Relaxed crystal structures

Sr(ClO2)2 (C2/m), relaxed in r2SCAN+rVV10:
{"group": "C2/m", "cell": {"a": 6.045, "b": 6.427, "c": 5.983, "beta": 115.92}, "sites": [["Sr", "2a", 0, 0, 0], ["Cl", "4i", 0.6802, 0, 0.3381], ["O", "8j", 0.7683, 0.1938, 0.2385]]}

Ca(ClO2)2 (P-1), relaxed in r2SCAN+rVV10:
{"group": "P-1", "cell": {"a": 4.159, "b": 4.301, "c": 6.154, "alpha": 70.54, "beta": 73.81, "gamma": 89.9}, "sites": [["Ca", "1a", 0, 0, 0], ["Cl", "2i", 0.3022, 0.317, 0.3323], ["O", "2i", 0.02, 0.5592, 0.7429], ["O", "2i", 0.4285, 0.0676, 0.1947]]}

Mg(ClO2)2 (P-1), relaxed in r2SCAN+rVV10:
{"group": "P-1", "cell": {"a": 3.304, "b": 4.677, "c": 6.662, "alpha": 76.65, "beta": 91.31, "gamma": 70.81}, "sites": [["Mg", "1a", 0, 0, 0], ["Cl", "2i", 0.4264, 0.3186, 0.3137], ["O", "2i", 0.118, 0.6618, 0.2775], ["O", "2i", 0.4129, 0.2052, 0.1058]]}

Zn(ClO2)2 (P-1), relaxed in r2SCAN:
{"group": "P-1", "cell": {"a": 3.375, "b": 4.684, "c": 6.957, "alpha": 78.38, "beta": 97.66, "gamma": 70.01}, "sites": [["Zn", "1a", 0, 0, 0], ["Cl", "2i", 0.499, 0.3176, 0.3021], ["O", "2i", 0.1691, 0.6608, 0.2696], ["O", "2i", 0.4351, 0.2077, 0.1009]]}

Mg(ClO2)2 (P-1), relaxed in r2SCAN:
{"group": "P-1", "cell": {"a": 3.34, "b": 4.697, "c": 6.796, "alpha": 76.76, "beta": 89.98, "gamma": 71.3}, "sites": [["Mg", "1a", 0, 0, 0], ["Cl", "2i", 0.4041, 0.3237, 0.3077], ["O", "2i", 0.0993, 0.6619, 0.2688], ["O", "2i", 0.4135, 0.2008, 0.1066]]}

Zn(ClO2)2 (C2), relaxed in r2SCAN:
{"group": "C2", "cell": {"a": 8.768, "b": 3.37, "c": 7.188, "beta": 109.9}, "sites": [["Zn", "2a", 0, 0, 0], ["Cl", "4c", 0.3036, 0.5534, 0.3], ["O", "4c", 0.1529, 0.4942, 0.1001], ["O", "4c", 0.4624, 0.4188, 0.2666]]}

Be(ClO2)2 (C2), relaxed in r2SCAN:
{"group": "C2", "cell": {"a": 7.852, "b": 4.883, "c": 5.882, "beta": 102.64}, "sites": [["Be", "2a", 0, 0, 0], ["Cl", "4c", 0.298, 0.2787, 0.2773], ["O", "4c", 0.165, 0.2092, 0.045], ["O", "4c", 0.4855, 0.3033, 0.2211]]}

Mg(ClO2)2 (P21/m), relaxed in r2SCAN+rVV10:
{"group": "P2_1/m", "cell": {"a": 3.43, "b": 9.316, "c": 6.558, "beta": 99.18}, "sites": [["Mg", "2a", 0, 0, 0], ["Cl", "2e", 0.5575, 0.25, 0.2538], ["Cl", "2e", 0.1534, 0.25, 0.7021], ["O", "4f", 0.5253, 0.1117, 0.1137], ["O", "4f", 0.9038, 0.1114, 0.7315]]}

Mg(ClO2)2 (P21), relaxed in r2SCAN+rVV10:
{"group": "P2_1", "cell": {"a": 3.409, "b": 9.004, "c": 6.511, "beta": 98.07}, "sites": [["Mg", "2a", -0.0233, 0.005, -0.0715], ["Cl", "2a", 0.5773, 0.2162, 0.244], ["Cl", "2a", 0.1271, 0.2901, 0.6754], ["O", "2a", 0.5007, 0.1228, 0.0382], ["O", "2a", 0.5455, 0.3867, 0.1822], ["O", "2a", 0.9014, 0.137, 0.6731], ["O", "2a", 0.9053, 0.4146, 0.783]]}

Mg(ClO2)2 (P-1), relaxed in r2SCAN+rVV10:
{"group": "P-1", "cell": {"a": 3.42, "b": 6.454, "c": 9.331, "alpha": 77.21, "beta": 89.82, "gamma": 81.08}, "sites": [["Mg", "1a", 0, 0, 0], ["Mg", "1b", 0, 0, 0.5], ["Cl", "2i", 0.1362, 0.3239, 0.2009], ["Cl", "2i", 0.4135, 0.2632, 0.7097], ["O", "2i", 0.096, 0.7177, 0.6508], ["O", "2i", 0.1033, 0.7248, 0.9273], ["O", "2i", 0.4745, 0.1139, 0.5959], ["O", "2i", 0.4746, 0.1189, 0.8705]]}

Mg(ClO2)2 (C2/c), relaxed in r2SCAN+rVV10:
{"group": "C2/c", "cell": {"a": 12.796, "b": 5.244, "c": 6.016, "beta": 103.02}, "sites": [["Mg", "4e", 0, 0.8478, 0.25], ["Cl", "8f", 0.1626, 0.3334, 0.213], ["O", "8f", 0.0816, 0.118, 0.0921], ["O", "8f", 0.1091, 0.5982, 0.1807]]}

Mg(ClO2)2 (Ccce), relaxed in r2SCAN+rVV10:
{"group": "Ccce", "origin": 2, "cell": {"a": 5.795, "b": 12.247, "c": 5.032}, "sites": [["Mg", "4a", 0, 0.25, 0.25], ["Cl", "8f", 0, 0.5834, 0.25], ["O", "16i", 0.147, 0.1578, 0.5607]]}

Mg(ClO2)2 (P21/c), relaxed in r2SCAN+rVV10:
{"group": "P2_1/c", "cell": {"a": 7.326, "b": 4.686, "c": 5.972, "beta": 110.21}, "sites": [["Mg", "2a", 0, 0, 0], ["Cl", "4e", 0.2974, 0.4874, 0.2213], ["O", "4e", 0.1032, 0.3447, 0.2356], ["O", "4e", 0.264, 0.8144, 0.1836]]}
